Relaxed structures: I4/mmm TiAl3(112) on P63mc MoN(11-20)

2 cells of TiAl3(112) on 1 of MoN(11-20), with [1-10] along [0001]; the film is strained by +4.5% and −1.8% in the plane and +0.0% along its normal. The learned potential PET-MAD placed the film on the substrate, for up to three pairs of terminations. DFT then relaxed up to 6 Å on each side of the interface, with the rest of the substrate held and the rest of the film rigid, and the same atoms of each slab alone.

The interface (36 Al, 40 Mo, 40 N and 12 Ti atoms), relaxed in r2SCAN+rVV10:
128
Lattice="5.6371 0 0 0 9.9304 0 0 0 40.32" pbc="T T F"
N 4.188 1.51 7.087
N 1.422 3.438 7.083
N 4.241 6.485 7.083
N 1.374 8.415 7.084
Mo 2.816 0.001 7.309
Mo 2.813 4.908 7.292
Mo 5.632 5.018 7.292
Mo 5.632 9.921 7.31
Mo 0.012 2.472 8.178
Mo 2.829 7.449 8.18
N 1.403 0.863 8.515
Mo 2.821 2.507 8.55
N 4.281 4.103 8.502
N 1.462 5.819 8.504
Mo 0.002 7.42 8.55
N 4.22 9.058 8.515
N 4.295 1.666 9.901
N 1.28 3.292 9.897
N 4.1 6.632 9.899
N 1.475 8.258 9.898
Mo 2.832 0.026 9.963
Mo 2.81 4.859 9.953
Mo 5.629 5.065 9.95
Mo 0.014 9.899 9.959
Mo 2.818 2.522 11.212
Mo 5.636 7.405 11.211
N 1.448 0.816 11.37
N 4.256 4.137 11.356
N 1.436 5.791 11.356
N 4.27 9.112 11.37
Mo 5.636 2.422 11.456
Mo 2.818 7.509 11.457
Mo 0.01 0.134 12.797
N 4.097 1.655 12.797
N 1.456 3.312 12.797
Mo 2.793 4.965 12.797
Mo 5.612 4.965 12.797
N 4.275 6.619 12.797
N 1.278 8.275 12.797
Mo 2.828 9.797 12.797
Mo 0.01 2.416 14.114
Mo 2.828 7.515 14.114
N 1.456 0.827 14.231
N 4.275 4.138 14.229
N 1.456 5.792 14.229
N 4.275 9.104 14.231
Mo 2.828 2.549 14.346
Mo 0.01 7.381 14.346
N 4.243 1.643 15.625
N 1.285 3.31 15.644
N 4.103 6.613 15.643
N 1.423 8.285 15.624
Mo 2.792 9.899 15.641
Mo 5.609 0.026 15.668
Mo 2.827 4.833 15.655
Mo 0.009 5.083 15.68
Mo 2.829 2.534 16.976
Mo 0.011 7.384 16.994
N 1.477 0.811 17.095
Mo 0.014 2.371 17.104
N 4.275 4.105 17.084
N 1.487 5.804 17.098
Mo 2.825 7.564 17.103
N 4.27 9.098 17.095
Mo 0.005 0.104 18.445
Mo 5.636 5.019 18.446
N 4.119 1.633 18.474
N 1.377 3.3 18.485
N 4.164 6.598 18.451
N 1.317 8.279 18.506
Mo 2.814 4.895 18.595
Mo 2.826 9.826 18.593
Mo 5.636 2.383 19.776
Mo 0.009 7.27 19.792
Mo 2.822 7.53 19.836
Mo 2.819 2.612 19.866
N 1.426 0.759 20.019
N 1.435 5.714 20.029
N 4.291 4.222 20.06
N 4.273 9.191 20.068
Al 0.03 0.119 21.38
Al 0.054 5.075 21.42
Ti 2.92 5.099 21.442
Ti 2.89 0.15 21.454
Al 1.423 2.789 22.039
Al 4.289 7.553 22.032
Al 1.415 7.757 22.032
Al 4.285 2.572 22.059
Ti 5.62 3.789 24.091
Al 2.816 8.805 24.148
Ti 5.621 8.76 24.088
Al 1.364 1.293 24.157
Al 4.224 1.266 24.225
Al 2.818 3.845 24.157
Al 4.237 6.236 24.212
Al 1.371 6.263 24.151
Ti 2.81 2.316 26.422
Al 5.625 2.318 26.421
Al 1.406 4.798 26.424
Al 4.219 4.8 26.425
Ti 2.81 7.281 26.422
Al 5.625 7.283 26.421
Al 1.406 9.763 26.424
Al 4.219 9.765 26.425
Al 2.807 0.903 28.703
Ti 5.629 0.901 28.704
Al 1.401 3.385 28.707
Al 4.225 3.383 28.706
Al 2.807 5.868 28.703
Ti 5.629 5.866 28.704
Al 4.225 8.349 28.706
Al 1.401 8.35 28.707
Al 5.631 4.426 30.947
Al 5.631 9.391 30.947
Al 1.409 1.941 30.987
Al 4.218 1.941 30.986
Ti 2.813 4.419 30.998
Al 1.409 6.906 30.987
Al 4.218 6.906 30.986
Ti 2.813 9.384 30.998
Al 1.361 0.445 33.246
Al 4.267 0.446 33.243
Ti 5.631 2.994 33.217
Al 1.361 5.411 33.246
Al 4.267 5.412 33.243
Ti 5.631 7.959 33.217
Al 2.817 2.821 33.302
Al 2.817 7.786 33.302

The strained slab of I4/mmm TiAl3(112) alone (36 Al and 12 Ti atoms), relaxed in r2SCAN+rVV10:
48
Lattice="5.6371 0 0 0 9.9304 0 0 0 25.6" pbc="T T F"
Al 5.59 0.32 7.018
Al 5.59 5.285 7.018
Al 1.42 2.682 7.104
Al 4.123 2.681 7.104
Al 1.42 7.647 7.104
Al 4.123 7.647 7.104
Ti 2.772 0.154 7.157
Ti 2.772 5.119 7.157
Ti 5.59 3.7 9.335
Ti 5.59 8.665 9.335
Al 1.365 1.212 9.364
Al 4.178 1.212 9.364
Al 2.772 3.681 9.406
Al 1.365 6.177 9.364
Al 4.178 6.177 9.364
Al 2.772 8.646 9.406
Ti 2.771 2.249 11.66
Al 5.586 2.251 11.658
Al 1.367 4.732 11.661
Al 4.18 4.733 11.663
Ti 2.771 7.215 11.66
Al 5.586 7.216 11.658
Al 1.367 9.697 11.661
Al 4.18 9.698 11.663
Al 2.768 0.836 13.94
Ti 5.59 0.835 13.941
Al 1.361 3.318 13.944
Al 4.186 3.317 13.943
Al 2.768 5.802 13.94
Ti 5.59 5.8 13.941
Al 1.361 8.284 13.944
Al 4.186 8.282 13.943
Al 1.37 1.874 16.224
Al 4.179 1.875 16.223
Ti 2.774 4.352 16.235
Al 5.592 4.359 16.184
Al 1.37 6.839 16.224
Al 4.179 6.84 16.223
Ti 2.774 9.317 16.235
Al 5.592 9.325 16.184
Al 1.321 0.379 18.483
Al 4.228 0.38 18.48
Al 2.778 2.754 18.539
Ti 5.592 2.927 18.454
Al 1.321 5.344 18.483
Al 4.228 5.345 18.48
Al 2.778 7.719 18.539
Ti 5.592 7.892 18.454

The interface (36 Al, 40 Mo, 40 N and 12 Ti atoms), relaxed in r2SCAN+rVV10:
128
Lattice="5.6371 0 0 0 9.9304 0 0 0 40.32" pbc="T T F"
N 1.451 0.957 7.093
N 4.27 3.988 7.104
N 1.453 5.939 7.101
N 4.266 8.97 7.096
Mo 0.028 2.392 7.292
Mo 2.852 2.537 7.319
Mo 0.032 7.383 7.319
Mo 2.85 7.53 7.293
Mo 5.631 0.042 8.39
Mo 2.825 4.908 8.4
Mo 0.007 5.015 8.409
Mo 2.812 9.88 8.389
N 4.185 1.625 8.533
N 1.34 3.333 8.514
N 4.16 6.589 8.515
N 1.365 8.297 8.533
N 1.481 0.824 9.912
Mo 2.813 2.588 9.931
N 4.279 4.144 9.895
N 1.462 5.778 9.893
Mo 5.631 7.337 9.929
N 4.299 9.098 9.913
Mo 5.635 2.415 10.009
Mo 2.814 7.512 10.012
Mo 0.005 0.136 11.338
Mo 2.827 4.908 11.305
Mo 0.008 5.019 11.3
Mo 2.825 9.794 11.34
N 4.102 1.655 11.365
N 1.415 3.314 11.368
N 4.237 6.616 11.37
N 1.282 8.272 11.364
Mo 0.01 2.416 12.673
Mo 2.828 7.515 12.673
N 1.456 0.827 12.79
N 4.275 4.138 12.788
N 1.456 5.792 12.788
N 4.275 9.104 12.79
Mo 2.828 2.549 12.905
Mo 0.01 7.381 12.905
Mo 2.793 0 14.223
Mo 5.612 0 14.223
N 4.275 1.654 14.223
N 1.278 3.31 14.223
Mo 2.828 4.832 14.223
Mo 0.01 5.099 14.223
N 4.097 6.62 14.223
N 1.456 8.277 14.223
N 1.456 0.839 15.625
Mo 2.831 2.553 15.571
N 4.28 4.136 15.622
N 1.467 5.793 15.621
Mo 0.01 7.357 15.571
N 4.274 9.079 15.617
Mo 0.015 2.437 15.778
Mo 2.832 7.495 15.77
Mo 0.001 0.111 17.017
Mo 2.816 4.957 17.027
Mo 5.634 4.985 17.011
Mo 2.817 9.795 17.032
N 4.129 1.63 17.071
N 1.418 3.314 17.109
N 4.268 6.614 17.116
N 1.294 8.262 17.101
Mo 2.831 7.517 18.415
N 1.459 0.817 18.456
Mo 5.632 2.387 18.494
Mo 2.825 2.525 18.531
N 4.295 4.113 18.457
N 1.443 5.79 18.502
N 4.304 9.095 18.451
Mo 0.021 7.425 18.725
Mo 0.034 0.027 19.819
Mo 2.793 4.774 19.786
Mo 2.845 9.927 19.764
Mo 5.617 5.097 19.858
N 1.323 3.222 20.006
N 1.455 8.239 20.049
N 4.272 1.711 20.088
N 4.129 6.728 20.069
Al 2.786 2.58 21.387
Al 2.802 7.594 21.415
Ti 5.579 2.638 21.483
Ti 5.571 7.586 21.474
Al 4.212 0.11 22.043
Al 1.432 0.3 22.03
Al 4.152 5.07 22.04
Al 1.399 5.274 22.035
Ti 2.846 1.319 24.091
Al 0.016 1.361 24.147
Ti 2.842 6.28 24.088
Al 1.457 8.745 24.146
Al 1.456 3.782 24.155
Al 4.239 3.758 24.215
Al 0.009 6.327 24.153
Al 4.23 8.722 24.213
Al 1.426 2.325 26.422
Al 4.25 2.323 26.421
Ti 0.017 4.806 26.419
Al 2.833 4.808 26.418
Al 1.426 7.29 26.422
Al 4.25 7.289 26.421
Ti 0.017 9.772 26.419
Al 2.833 9.774 26.418
Al 1.432 0.909 28.703
Al 4.245 0.91 28.704
Al 0.014 3.393 28.7
Ti 2.836 3.392 28.701
Al 1.432 5.874 28.703
Al 4.245 5.876 28.704
Al 0.014 8.359 28.7
Ti 2.836 8.357 28.701
Al 2.838 1.951 30.944
Al 2.838 6.916 30.944
Ti 0.02 1.944 30.995
Al 1.425 4.432 30.983
Al 4.253 4.431 30.984
Ti 0.02 6.909 30.995
Al 1.425 9.397 30.983
Al 4.253 9.396 30.984
Ti 2.838 0.519 33.214
Al 1.474 2.937 33.24
Al 4.205 2.936 33.243
Ti 2.838 5.484 33.214
Al 1.474 7.902 33.24
Al 4.205 7.901 33.243
Al 0.024 0.346 33.299
Al 0.024 5.311 33.299

The interface (36 Al, 40 Mo, 40 N and 12 Ti atoms), relaxed in r2SCAN+rVV10:
128
Lattice="5.6371 0 0 0 9.9304 0 0 0 40.32" pbc="T T F"
N 4.244 8.988 6.627
N 1.451 5.931 6.657
Mo 0.034 7.427 6.786
Mo 2.841 7.53 6.768
N 4.201 6.532 7.902
N 1.36 3.403 8.047
Mo 0.107 5.057 8.038
N 1.401 8.34 7.964
Mo 5.545 9.87 8.042
N 4.222 1.556 8.063
Mo 2.744 4.979 8.083
Mo 2.912 9.85 8.07
Mo 2.823 2.545 9.104
N 1.436 0.856 9.283
N 4.265 4.109 9.287
Mo 5.629 7.415 9.346
N 1.425 5.812 9.422
Mo 2.812 7.473 9.44
N 4.272 9.074 9.423
Mo 0.004 2.451 9.454
Mo 0.014 0.14 10.794
N 4.104 1.669 10.805
N 1.484 3.274 10.796
Mo 0.006 4.882 10.786
Mo 2.849 4.931 10.785
N 4.284 6.603 10.803
N 1.295 8.276 10.805
Mo 2.81 9.84 10.821
Mo 0.01 2.416 12.119
Mo 2.828 7.515 12.119
N 1.456 0.827 12.236
N 4.275 4.138 12.233
N 1.456 5.792 12.233
N 4.275 9.104 12.236
Mo 2.828 2.549 12.35
Mo 0.01 7.381 12.35
Mo 2.793 0 13.668
Mo 5.612 0 13.668
N 4.275 1.654 13.668
N 1.278 3.31 13.668
Mo 2.828 4.832 13.668
Mo 0.01 5.099 13.668
N 4.097 6.62 13.668
N 1.456 8.277 13.668
Mo 2.828 2.549 14.985
Mo 0.01 7.381 14.985
N 1.456 0.827 15.1
N 4.275 4.138 15.102
N 1.456 5.792 15.102
N 4.275 9.104 15.1
Mo 0.011 2.396 15.213
Mo 2.82 7.555 15.168
N 4.119 1.642 16.526
N 1.391 3.327 16.519
Mo 2.798 4.918 16.513
Mo 5.615 5.046 16.455
N 4.21 6.615 16.475
N 1.296 8.288 16.499
Mo 2.814 9.816 16.488
Mo 0.001 0.114 16.551
N 1.501 0.871 17.934
Mo 5.62 2.411 17.904
Mo 0.01 7.377 17.905
Mo 2.84 7.488 17.87
Mo 2.809 2.639 17.961
N 4.321 4.154 17.957
N 1.389 5.787 17.97
N 4.231 9.126 17.968
Mo 2.778 4.875 19.205
Mo 5.622 0.152 19.295
N 4.111 6.569 19.343
N 1.364 8.297 19.281
N 4.147 1.715 19.383
N 1.407 3.238 19.426
Mo 2.777 9.883 19.413
Mo 5.62 5.004 19.465
Mo 0.008 7.335 20.525
Mo 2.86 7.708 20.666
N 4.362 9.197 20.804
N 1.522 5.699 20.9
Al 1.398 2.279 21.136
Al 4.369 2.477 21.152
Al 2.914 4.758 22.018
Ti 0.316 9.602 22.087
Al 3.118 0.103 22.209
Ti 0.085 4.724 22.175
Al 1.385 7.116 22.65
Al 4.367 7.056 22.703
Ti 2.917 3.154 24.287
Al 0.1 3.153 24.445
Al 1.547 0.755 24.474
Al 4.368 0.755 24.484
Ti 2.903 8.185 24.53
Al 1.524 5.588 24.609
Al 4.321 5.579 24.652
Al 0.096 8.32 24.652
Ti 0.114 1.726 26.806
Al 2.929 1.728 26.804
Al 1.523 4.21 26.809
Al 4.347 4.208 26.807
Ti 0.114 6.691 26.806
Al 2.929 6.693 26.804
Al 1.523 9.175 26.809
Al 4.347 9.173 26.807
Al 0.111 0.313 29.086
Ti 2.933 0.311 29.087
Al 1.529 2.793 29.089
Al 4.341 2.795 29.09
Al 0.111 5.278 29.086
Ti 2.933 5.276 29.087
Al 1.529 7.758 29.089
Al 4.341 7.76 29.09
Al 2.935 3.836 31.33
Al 2.935 8.801 31.33
Al 1.522 1.351 31.369
Al 4.35 1.351 31.37
Ti 0.117 3.829 31.381
Al 1.522 6.316 31.369
Al 4.35 6.316 31.37
Ti 0.117 8.794 31.381
Ti 2.936 2.403 33.6
Al 1.571 4.822 33.626
Al 4.302 4.821 33.629
Ti 2.936 7.369 33.6
Al 1.571 9.787 33.626
Al 4.302 9.786 33.629
Al 0.121 2.231 33.685
Al 0.121 7.196 33.685
